Relaxed structures: In0.875Ga0.125As/In0.3125Al0.1875Ga0.5Sb on In0.875Al0.125As(001)

Each layer is strained to the substrate's lattice, and an alloy is one quasirandom cell.

A superlattice of the two layers (Al4As24Ga17In27Sb24), relaxed in r2SCAN:
96
Lattice="8.5334 0 0 0 8.5334 0 0 0 37.4544" pbc="T T T"
In 0.008 0.003 0.65
In 4.26 0.002 0.656
In 0.007 4.264 0.652
Ga 4.259 4.26 0.687
As 2.222 4.254 2.121
As 6.31 4.263 2.097
As 2.132 0.013 2.198
As 6.403 0.004 2.174
In 2.148 2.151 3.735
In 6.386 2.151 3.694
In 2.148 6.382 3.688
In 6.386 6.382 3.677
As 4.271 6.4 5.23
As 8.529 6.389 5.206
As 4.29 2.132 5.277
As 8.511 2.14 5.253
In 4.292 4.288 6.786
In 8.508 4.287 6.78
In 4.291 8.51 6.792
In 8.507 8.508 6.788
As 2.14 -0.001 8.297
As 2.132 4.266 8.271
As 6.401 4.364 8.366
As 6.388 8.428 8.391
In 2.155 2.148 9.816
In 6.386 2.144 9.815
In 2.149 6.385 9.814
Ga 6.383 6.378 9.819
As 8.433 6.4 11.22
As 0.002 2.127 11.312
As 4.364 6.313 11.293
As 4.272 2.22 11.383
Ga 4.293 4.286 12.757
In 8.515 4.289 12.792
In 4.291 8.511 12.8
In 8.511 8.506 12.805
As 2.254 4.294 14.179
As 6.284 4.273 14.23
As 2.136 8.513 14.311
As 6.399 8.529 14.365
In 2.176 2.177 15.77
In 6.359 2.177 15.827
In 2.177 6.36 15.817
In 6.358 6.358 15.841
As 0.018 2.25 17.295
As 0.009 6.285 17.314
As 4.249 2.137 17.417
As 4.258 6.399 17.437
In 0.009 0.005 18.729
Ga 0.011 4.261 18.733
Ga 4.255 0.009 18.759
Ga 4.257 4.263 18.756
Sb 2.132 4.267 20.315
Sb 6.404 4.272 20.279
Sb 2.224 0 20.415
Sb 6.306 0 20.383
Ga 2.167 2.166 21.91
Ga 6.368 2.17 21.861
Ga 2.168 6.368 21.918
Al 6.368 6.369 21.907
Sb 8.512 2.137 23.37
Sb 0.005 6.403 23.413
Sb 4.291 2.222 23.478
Sb 4.264 6.303 23.525
In 4.288 0.016 25.17
In 8.51 0.024 25.164
Ga 4.277 4.241 25.154
In 8.509 4.249 25.162
Sb 2.228 4.18 26.779
Sb 2.131 0.1 26.897
Sb 6.291 4.267 26.851
Sb 6.4 8.525 26.978
Ga 2.175 2.178 28.482
Al 6.371 2.168 28.473
In 2.167 6.369 28.481
Al 6.358 6.358 28.488
Sb 0.012 2.235 29.991
Sb 4.266 2.139 30.1
Sb 8.448 6.297 30.087
Sb 4.344 6.406 30.198
Ga 4.274 0.032 31.704
In 8.523 0.027 31.692
Ga 4.275 4.246 31.693
Ga 8.528 4.237 31.692
Sb 2.138 4.264 33.236
Sb 2.229 0.004 33.344
Sb 6.398 4.24 33.251
Sb 6.3 0.027 33.364
Ga 2.172 2.17 34.847
Ga 2.175 6.364 34.845
Al 6.365 6.364 34.849
Ga 6.364 2.172 34.876
Sb 0.01 2.135 36.335
Sb 0.013 6.399 36.334
Sb 4.259 2.239 36.46
Sb 4.26 6.291 36.462
